Relaxed structures: Fddd RuGa2(010) on P-3m1 Ge2Sb2Te5(0001)

3 cells of RuGa2(010) on 4 of Ge2Sb2Te5(0001), with [301] along [11-20]; the film is strained by +3.9% and −2.1% in the plane and +0.1% along its normal. The learned potential PET-MAD placed the film on the substrate, for up to three pairs of terminations. DFT then relaxed up to 6 Å on each side of the interface, with the rest of the substrate held and the rest of the film rigid, and the same atoms of each slab alone.

The interface (66 Ga, 16 Ge, 33 Ru, 16 Sb and 40 Te atoms), relaxed in r2SCAN+rVV10:
171
Lattice="8.4865 0 0 -4.2433 7.3495 0 0 0 69.12" pbc="T T F"
Te 2.125 1.227 7
Te 6.368 1.227 7
Te 0.003 4.902 7
Te 4.247 4.902 7
Sb 0.006 0.004 8.706
Sb 4.249 0.004 8.706
Sb -2.116 3.679 8.706
Sb 2.127 3.679 8.706
Te 0.002 2.452 10.721
Te 4.245 2.452 10.721
Te -2.12 6.127 10.721
Te 2.124 6.127 10.721
Ge 2.122 1.225 12.381
Ge 6.365 1.225 12.381
Ge 0 4.9 12.381
Ge 4.243 4.9 12.381
Te 0 0 14.1
Te 4.243 0 14.1
Te -2.122 3.675 14.1
Te 2.122 3.675 14.1
Ge 0 2.45 15.819
Ge 4.243 2.45 15.819
Ge -2.122 6.125 15.819
Ge 2.122 6.125 15.819
Te 2.122 1.225 17.478
Te 6.365 1.225 17.478
Te 0 4.9 17.478
Te 4.243 4.9 17.478
Sb 0 0 19.507
Sb 4.243 0 19.507
Sb -2.122 3.675 19.507
Sb 2.122 3.675 19.507
Te 0 2.45 21.21
Te 4.243 2.45 21.21
Te -2.122 6.125 21.21
Te 2.122 6.125 21.21
Te 2.122 1.225 24.32
Te 6.365 1.225 24.32
Te 0 4.9 24.32
Te 4.243 4.9 24.32
Sb 0 0 26.023
Sb 4.243 0 26.023
Sb -2.122 3.675 26.023
Sb 2.122 3.675 26.023
Te 0 2.45 28.052
Te 4.243 2.45 28.052
Te -2.122 6.125 28.052
Te 2.122 6.125 28.052
Ge 2.122 1.225 29.712
Ge 6.365 1.225 29.712
Ge 0 4.9 29.712
Ge 4.243 4.9 29.712
Te 0 0 31.43
Te 4.243 0 31.43
Te -2.122 3.675 31.43
Te 2.122 3.675 31.43
Ge 0 2.45 33.149
Ge 4.243 2.45 33.149
Ge -2.122 6.125 33.149
Ge 2.122 6.125 33.149
Te 6.486 1.133 34.844
Te -0.056 4.918 34.827
Te 4.292 4.871 34.785
Te 2.187 1.259 34.892
Sb 1.927 3.609 36.653
Sb 4.188 7.251 36.805
Sb -2.073 3.607 36.85
Sb 4.393 0.146 37.283
Te 0.027 2.323 38.484
Te 3.922 2.674 38.78
Te -1.762 5.848 38.766
Te 2.258 6.403 39
Ga 0.98 4.057 40.662
Ga 5.287 1.615 40.849
Ga -3.318 6.585 40.848
Ru 7.24 0.234 41.266
Ru 3.08 2.772 41.292
Ru -1.191 5.231 41.292
Ga -1.101 2.769 41.839
Ga 3.107 0.335 41.899
Ga 3.082 5.166 42.012
Ga 0.963 1.514 42.505
Ga 5.228 3.956 42.492
Ga 0.912 6.401 42.525
Ru 5.155 1.497 43.332
Ru 0.917 3.955 43.275
Ru -3.341 6.406 43.331
Ga 7.281 0.296 43.936
Ga -1.2 5.194 43.948
Ga 3.057 2.759 43.951
Ga 3.04 0.296 44.688
Ga -1.202 2.737 44.673
Ga 3.05 5.202 44.731
Ru 0.917 1.513 45.304
Ru 5.166 3.953 45.314
Ru 0.909 6.399 45.31
Ga 5.168 1.506 45.957
Ga 0.924 3.956 45.957
Ga -3.319 6.406 45.957
Ga 7.29 0.282 46.726
Ga 3.047 2.732 46.726
Ga -1.196 5.182 46.726
Ru 3.043 0.281 47.363
Ru -1.2 2.731 47.363
Ru 3.043 5.18 47.363
Ga 0.924 1.508 48
Ga 5.167 3.957 48
Ga 0.924 6.407 48
Ga 5.166 1.507 48.769
Ga 0.923 3.957 48.769
Ga -3.321 6.406 48.769
Ru 7.287 0.281 49.405
Ru 3.043 2.731 49.405
Ru -1.2 5.181 49.405
Ga 3.046 0.281 50.042
Ga -1.197 2.731 50.042
Ga 3.046 5.181 50.042
Ga 0.925 1.507 50.811
Ga 5.169 3.957 50.811
Ga 0.926 6.407 50.811
Ru 5.164 1.506 51.447
Ru 0.921 3.955 51.447
Ru -3.322 6.405 51.447
Ga 7.289 0.282 52.084
Ga 3.045 2.732 52.084
Ga -1.198 5.182 52.084
Ga 3.044 0.282 52.853
Ga -1.199 2.732 52.853
Ga 3.044 5.182 52.853
Ru 0.922 1.506 53.49
Ru 5.165 3.956 53.49
Ru 0.922 6.406 53.49
Ga 5.168 1.506 54.126
Ga 0.924 3.956 54.126
Ga -3.319 6.406 54.126
Ga 7.29 0.282 54.895
Ga 3.047 2.732 54.895
Ga -1.196 5.182 54.895
Ru 3.043 0.281 55.532
Ru -1.2 2.731 55.532
Ru 3.043 5.18 55.532
Ga 0.924 1.508 56.169
Ga 5.167 3.957 56.169
Ga 0.924 6.407 56.169
Ga 5.166 1.507 56.938
Ga 0.923 3.957 56.938
Ga -3.321 6.406 56.938
Ru 7.288 0.282 57.531
Ru 3.045 2.732 57.531
Ru -1.198 5.182 57.531
Ga 3.049 0.28 58.21
Ga -1.194 2.73 58.21
Ga 3.049 5.18 58.21
Ga 0.932 1.506 58.964
Ga 5.175 3.955 58.964
Ga 0.932 6.405 58.964
Ru 5.165 1.505 59.511
Ru 0.922 3.955 59.511
Ru -3.321 6.404 59.511
Ga 7.295 0.289 60.361
Ga 3.051 2.739 60.361
Ga -1.192 5.188 60.361
Ga 3.063 0.294 61.104
Ga -1.18 2.744 61.104
Ga 3.063 5.193 61.104
Ru 0.935 1.509 61.453
Ru 5.179 3.959 61.453
Ru 0.935 6.408 61.453
Ga 5.193 1.508 62.167
Ga 0.95 3.958 62.167
Ga -3.293 6.408 62.167

The strained slab of Fddd RuGa2(010) alone (66 Ga and 33 Ru atoms), relaxed in r2SCAN+rVV10:
99
Lattice="8.4865 0 0 -4.2433 7.3495 0 0 0 34.56" pbc="T T F"
Ga 5.17 1.471 6.536
Ga 0.927 3.921 6.536
Ga -3.317 6.371 6.536
Ru 7.292 0.247 7.222
Ru 3.049 2.697 7.222
Ru -1.194 5.147 7.222
Ga 3.048 0.247 7.662
Ga -1.196 2.697 7.662
Ga 3.048 5.147 7.662
Ga 0.927 1.473 8.285
Ga 5.17 3.923 8.285
Ga 0.927 6.373 8.285
Ru 5.171 1.473 9.195
Ru 0.927 3.923 9.195
Ru -3.316 6.373 9.195
Ga 7.292 0.248 9.752
Ga 3.049 2.698 9.752
Ga -1.194 5.148 9.752
Ga 3.049 0.249 10.506
Ga -1.194 2.699 10.506
Ga 3.049 5.149 10.506
Ru 0.927 1.473 11.15
Ru 5.17 3.923 11.15
Ru 0.927 6.373 11.15
Ga 5.172 1.473 11.79
Ga 0.929 3.923 11.79
Ga -3.315 6.373 11.79
Ga 7.295 0.249 12.559
Ga 3.051 2.699 12.559
Ga -1.192 5.149 12.559
Ru 3.047 0.248 13.195
Ru -1.196 2.698 13.195
Ru 3.047 5.148 13.195
Ga 0.928 1.475 13.832
Ga 5.171 3.924 13.832
Ga 0.928 6.374 13.832
Ga 5.17 1.474 14.601
Ga 0.927 3.924 14.601
Ga -3.316 6.374 14.601
Ru 7.291 0.248 15.238
Ru 3.048 2.698 15.238
Ru -1.196 5.148 15.238
Ga 3.05 0.248 15.874
Ga -1.193 2.698 15.874
Ga 3.05 5.148 15.874
Ga 0.93 1.474 16.643
Ga 5.173 3.924 16.643
Ga 0.93 6.374 16.643
Ru 5.169 1.473 17.28
Ru 0.925 3.923 17.28
Ru -3.318 6.372 17.28
Ga 7.293 0.25 17.917
Ga 3.05 2.7 17.917
Ga -1.194 5.149 17.917
Ga 3.048 0.249 18.686
Ga -1.195 2.699 18.686
Ga 3.048 5.149 18.686
Ru 0.926 1.473 19.323
Ru 5.169 3.923 19.323
Ru 0.926 6.373 19.323
Ga 5.172 1.473 19.959
Ga 0.929 3.923 19.959
Ga -3.315 6.373 19.959
Ga 7.295 0.249 20.728
Ga 3.051 2.699 20.728
Ga -1.192 5.149 20.728
Ru 3.047 0.248 21.364
Ru -1.196 2.698 21.364
Ru 3.047 5.148 21.364
Ga 0.928 1.475 22.002
Ga 5.171 3.924 22.002
Ga 0.928 6.374 22.002
Ga 5.17 1.474 22.77
Ga 0.927 3.924 22.77
Ga -3.316 6.374 22.77
Ru 7.293 0.249 23.363
Ru 3.049 2.699 23.363
Ru -1.194 5.149 23.363
Ga 3.054 0.247 24.043
Ga -1.19 2.697 24.043
Ga 3.054 5.147 24.043
Ga 0.936 1.473 24.797
Ga 5.18 3.922 24.797
Ga 0.936 6.372 24.797
Ru 5.17 1.472 25.344
Ru 0.926 3.922 25.344
Ru -3.317 6.372 25.344
Ga 7.299 0.256 26.194
Ga 3.055 2.706 26.194
Ga -1.188 5.155 26.194
Ga 3.068 0.261 26.937
Ga -1.176 2.711 26.937
Ga 3.068 5.16 26.937
Ru 0.94 1.476 27.285
Ru 5.183 3.926 27.285
Ru 0.94 6.376 27.285
Ga 5.198 1.475 27.999
Ga 0.954 3.925 27.999
Ga -3.289 6.375 27.999
